Relaxed structures from a DFT study of these cases:
- a full inhibitor layer of aniline (bound by aniline → C6H6N* + H*, opening a bond of the surface) on methylated amorphous SiO2 (a model of SiOCH), with 2.8 Si-CH3 and 1.4 OH per nm²
- an inhibitor layer of aniline (bound by aniline → C6H6N* + H*, opening a bond of the surface) on methylated amorphous SiO2 (a model of SiOCH), with 2.8 Si-CH3 and 1.4 OH per nm²

They can include metastable forms and reference structures, such as a clean host or a free molecule. Learned potentials proposed many of the starting structures, and made any amorphous part.

A slab (C4H20O56Si29), relaxed in r2SCAN+rVV10 with the first 34 atoms held:
109
Lattice="12.0481 0 0 -0.1842 12.0409 0 0 0 30" pbc="T T F"
H 6.495 8.504 6
H 1.397 2.37 6.221
H 5.891 4.253 6.189
H 11.44 11.547 6.235
O 0.269 11.591 6.618
O 0.771 2.226 6.933
O 8.161 3.645 7.092
H 10.633 4.226 7.212
Si 6.606 3.958 7.436
Si 6.571 8.685 7.449
Si 0.771 0.764 7.654
O 7.192 10.182 7.744
H 2.94 4.14 7.884
Si 9.444 3.98 8.027
O 5.941 2.668 8.148
O 7.549 7.546 8.092
O 5.076 8.57 8.086
O 2.237 0.405 8.21
O 6.488 5.182 8.481
O 9.145 0.083 8.704
O 11.695 0.874 8.784
O 9.067 5.368 8.81
O 3.884 10.753 8.875
O 9.703 2.679 8.951
Si 7.654 6.183 8.968
Si 7.948 10.878 9.001
Si 3.326 0.06 9.346
Si 10.2 1.178 9.301
Si 4.285 9.267 9.312
O 8.806 9.659 9.647
O 2.968 8.441 9.835
O 6.863 11.426 10.101
O 5.329 9.28 10.562
O 2.308 11.819 10.685
Si 3.014 4.297 9.331
O 3.01 5.892 9.47
O 4.473 1.164 9.663
Si 5.367 2.515 9.669
O 4.382 3.744 9.99
O 1.8 3.597 10.151
O 7.306 6.465 10.516
Si 2.849 7.024 10.581
O 6.539 2.63 10.806
O 10.324 1.085 10.904
Si 9.202 9.482 11.213
O 1.408 6.794 11.292
O 11.729 3.254 11.55
O 10.681 10.03 11.476
O 4.136 7.032 11.582
Si 1.3 3.315 11.668
O 9.018 7.97 11.721
Si 7.092 11.468 11.715
Si 10.468 2.326 11.933
O 9.043 3.152 11.877
Si 4.968 8.402 11.918
Si 7.577 2.415 12.037
Si 7.674 7.092 11.952
Si 2.008 0.295 12.132
O 7.929 0.849 12.062
O 8.18 10.357 12.098
O 1.97 1.929 12.215
O 0.318 11.833 12.335
O 6.409 7.967 12.517
O 1.689 4.574 12.643
O 5.863 11.263 12.743
Si 1.16 6.121 12.755
Si 11.439 10.602 12.78
O 3.972 9.248 12.866
O 8 5.962 13.033
O 0.281 9.351 13.279
O 2.736 11.618 13.264
O 10.764 1.802 13.42
O 11.7 6.127 13.357
O 7.065 2.764 13.535
H 9.215 3.892 13.741
O 1.935 7.169 13.744
O 10.42 11.232 13.894
Si 3.355 10.279 13.957
Si 1.136 8.476 14.345
Si 5.963 11.25 14.41
Si 10.306 0.69 14.505
O 9.166 4.278 14.625
Si 8.5 5.772 14.575
H 7.063 9.121 14.707
H 8.277 10.391 14.728
O 8.765 1.017 14.825
O 6.216 0.733 14.923
Si 7.369 1.871 14.906
Si 11.299 6.481 14.937
O 2.259 9.504 14.881
O 4.531 10.711 14.949
O 9.709 6.809 14.952
C 7.272 10.135 15.052
H 6.23 5.463 15.434
O 0.058 7.857 15.379
H 11.455 4.161 15.743
C 7.098 6.054 15.726
H 6.814 7.108 15.692
O 11.121 0.873 15.891
H 11.93 0.377 16.02
H 0.878 5.09 16.094
C 11.834 5.13 16.063
H 7.24 10.14 16.144
C 7.228 2.774 16.495
H 6.31 3.359 16.541
H 8.078 3.418 16.696
H 7.354 5.814 16.759
H 11.486 5.318 17.081
H 7.172 2.014 17.278

A slab (C34H55N5O56Si29), relaxed in r2SCAN+rVV10 with the first 34 atoms held:
179
Lattice="12.0481 0 0 -0.1842 12.0409 0 0 0 30" pbc="T T F"
H 6.495 8.504 6
H 1.397 2.37 6.221
H 5.891 4.253 6.189
H 11.44 11.547 6.236
O 0.269 11.591 6.618
O 0.771 2.226 6.933
O 8.161 3.645 7.092
H 10.633 4.226 7.212
Si 6.606 3.958 7.436
Si 6.571 8.685 7.449
Si 0.771 0.764 7.654
O 7.192 10.182 7.744
H 2.94 4.14 7.884
Si 9.444 3.98 8.027
O 5.941 2.668 8.148
O 7.549 7.546 8.092
O 5.076 8.57 8.086
O 2.237 0.405 8.21
O 6.488 5.182 8.481
O 9.145 0.083 8.704
O 11.695 0.874 8.784
O 9.067 5.368 8.81
O 3.884 10.753 8.875
O 9.703 2.679 8.951
Si 7.654 6.183 8.968
Si 7.948 10.878 9.001
Si 3.326 0.06 9.346
Si 10.2 1.178 9.301
Si 4.285 9.267 9.312
O 8.806 9.659 9.647
O 2.968 8.441 9.835
O 6.863 11.426 10.101
O 5.329 9.28 10.562
O 2.308 11.819 10.685
Si 2.915 4.263 9.333
Si 5.309 2.528 9.627
O 2.791 5.838 9.596
O 4.451 1.165 9.652
O 1.686 3.459 10.031
O 4.299 3.734 9.982
O 7.443 6.448 10.543
Si 2.944 7.041 10.633
O 6.533 2.604 10.655
O 10.194 1.011 10.914
Si 9.232 9.595 11.219
O 11.503 3.198 11.383
O 4.363 6.969 11.423
Si 1.061 3.248 11.512
O 10.726 10.144 11.478
O 1.666 7.054 11.6
O 9.168 8.052 11.71
Si 7.008 11.511 11.731
O 8.89 3.134 11.838
Si 10.274 2.299 11.898
Si 5.144 8.329 11.907
Si 7.395 2.501 12.006
H 10.791 6.814 12.037
Si 7.876 7.089 11.952
O 1.621 1.861 12.136
O 11.3 5.994 12.099
O 8.177 10.451 12.098
Si 2.067 0.297 12.151
O 7.642 0.924 12.28
O 1.4 4.537 12.451
Si 0.804 6.054 12.535
O 6.6 7.939 12.488
O 5.689 11.077 12.53
H 4.868 11.588 12.627
O 0.695 11.391 12.671
Si 11.458 10.449 12.893
O 3.388 0.137 13.098
O 8.328 6.032 13.065
O 4.23 8.876 13.127
O 6.585 3.245 13.175
O 10.582 1.846 13.417
O 11.818 9.002 13.513
O 10.445 11.219 13.897
O 0.974 6.668 14.024
H 3.135 11.885 14.015
H 4.323 2.532 14.123
H 6.88 3.083 14.089
H 9.984 3.987 14.226
H 6.804 9.789 14.28
Si 10.533 0.669 14.538
H 0.136 3.298 14.635
Si 8.733 5.842 14.629
Si 0.709 8.183 14.551
Si 3.676 8.959 14.642
O 2.062 9.047 14.653
O 9.37 4.36 14.864
H 4.714 6.863 15.062
O 9.755 7.032 15.088
C 4.186 2.764 15.178
H 4.145 3.851 15.283
H 6.465 5.23 15.272
C 6.989 10.058 15.318
O 4.132 10.349 15.345
H 7.853 10.725 15.329
O 9.144 0.738 15.352
H 8.507 1.47 15.362
N 11.935 0.767 15.524
H 3.21 2.38 15.491
N 4.185 7.585 15.527
C 0.518 3.132 15.634
C 7.229 5.896 15.683
H 6.813 6.904 15.727
O 7.048 2.548 15.789
O 5.637 0.429 15.887
H 1.15 5.157 15.877
H 7.219 9.139 15.864
O 0 8.033 15.986
H -0.147 11.945 16.036
Si 5.517 10.861 16.079
C 0.459 1.851 16.195
Si 5.511 2.007 16.204
H 7.396 3.31 16.262
C 1.105 4.176 16.335
H 9.147 9.366 16.343
Si 10.56 7.512 16.436
H 7.441 5.599 16.714
C 3.898 7.315 16.875
H 5.096 5.531 16.965
N 9.706 8.886 17.036
H 10.702 5.175 17.162
H 2.58 9.008 17.157
H 9.204 11.48 17.186
C 1.036 1.646 17.453
C 4.473 6.216 17.522
C 1.643 3.976 17.602
C 3.055 8.151 17.619
C 10.695 6.144 17.667
N 5.57 10.444 17.744
H 3.206 11.722 17.663
N 5.17 2.432 17.827
H 0.992 0.653 17.887
H 4.256 2.854 17.943
C 10.183 9.755 18.022
H 6.378 9.902 18.016
C 9.834 11.111 17.986
H 2.081 4.803 18.145
H 7.513 1.147 18.19
C 1.612 2.697 18.15
H 11.621 6.207 18.241
H 9.856 6.165 18.365
C 3.522 11.406 18.653
C 4.741 10.74 18.821
H 10.241 1.002 18.868
C 4.266 5.998 18.877
C 10.315 11.992 18.943
C 5.777 2.111 19.043
C 2.838 7.915 18.968
C 7.008 1.447 19.104
H 2.026 2.511 19.136
H 11.303 8.267 19.116
C 11.016 9.309 19.057
H 4.753 5.153 19.353
H 2.207 8.603 19.52
H 1.945 0.111 19.61
C 3.449 6.846 19.614
C 2.709 11.65 19.75
C 11.475 10.197 20.021
C 11.13 11.543 19.976
C 5.119 10.348 20.11
C 5.14 2.454 20.24
H 4.176 2.952 20.201
H 6.069 9.841 20.249
C 7.567 1.135 20.336
H 8.504 0.594 20.368
H 11.682 0.191 20.727
H 3.297 6.684 20.674
H 0.07 9.829 20.812
C 3.082 11.246 21.026
C 4.299 10.596 21.197
C 6.932 1.484 21.521
C 5.712 2.147 21.463
H 2.438 11.444 21.875
H 4.617 10.283 22.184
H 5.193 2.417 22.375
H 7.377 1.232 22.475
